Relaxed surfaces of BTi2NPt (R-3m)

Miller indices refer to the conventional cell with roughly a = 3.0 Å, c = 42.7 Å. A slab's termination, or an adsorbate's site, needn't be the most stable one. Unless it was free, the lattice is the bulk crystal's, which may come from another functional.

A (0001) slab with F added as an adsorbate (B6FN6Pt6Ti12), relaxed in r2SCAN with the first 21 atoms held:
31
Lattice="0 5.1642 0 -4.4723 2.5821 0 0 0 26.7809" pbc="T T F"
Pt 0 0 6.155
Pt -1.491 2.582 6.155
Pt -2.982 5.164 6.155
Ti -2.982 1.721 8.136
Ti 0 1.721 8.136
Ti -1.491 4.303 8.136
N -1.491 0.861 9.226
N -2.982 3.443 9.226
N 0 3.443 9.226
Ti 0 0 10.506
Ti -1.491 2.582 10.506
Ti -2.982 5.164 10.506
B -2.982 1.721 12.126
B 0 1.721 12.126
B -1.491 4.303 12.126
B -1.491 0.861 12.155
B -2.982 3.443 12.155
B 0 3.443 12.155
Ti 0 0 13.775
Ti -1.491 2.582 13.775
Ti -2.982 5.164 13.775
N -2.984 1.723 15.049
N 0 1.718 15.048
N -1.488 4.305 15.048
Ti -1.464 0.845 16.154
Ti -3.008 3.428 16.15
Ti -0.001 3.473 16.15
Pt -4.462 2.576 18.12
Pt -1.488 2.582 18.121
Pt -2.98 5.162 18.121
F -4.428 2.556 20.11

A (0001) slab with F added as an adsorbate (B6FN6Pt6Ti12), relaxed in r2SCAN with the first 21 atoms held:
31
Lattice="0 5.1642 0 -4.4723 2.5821 0 0 0 26.7809" pbc="T T F"
Pt 0 0 6.155
Pt -1.491 2.582 6.155
Pt -2.982 5.164 6.155
Ti -2.982 1.721 8.136
Ti 0 1.721 8.136
Ti -1.491 4.303 8.136
N -1.491 0.861 9.226
N -2.982 3.443 9.226
N 0 3.443 9.226
Ti 0 0 10.506
Ti -1.491 2.582 10.506
Ti -2.982 5.164 10.506
B -2.982 1.721 12.126
B 0 1.721 12.126
B -1.491 4.303 12.126
B -1.491 0.861 12.155
B -2.982 3.443 12.155
B 0 3.443 12.155
Ti 0 0 13.775
Ti -1.491 2.582 13.775
Ti -2.982 5.164 13.775
N -2.978 1.722 15.047
N -4.471 4.3 15.047
N -1.492 4.304 15.052
Ti 0 3.443 16.122
Ti -1.478 0.88 16.162
Ti -2.992 3.422 16.162
Pt -1.47 2.658 18.119
Pt -0.056 5.108 18.119
Pt -2.995 5.172 18.102
F -0.928 3.979 19.888
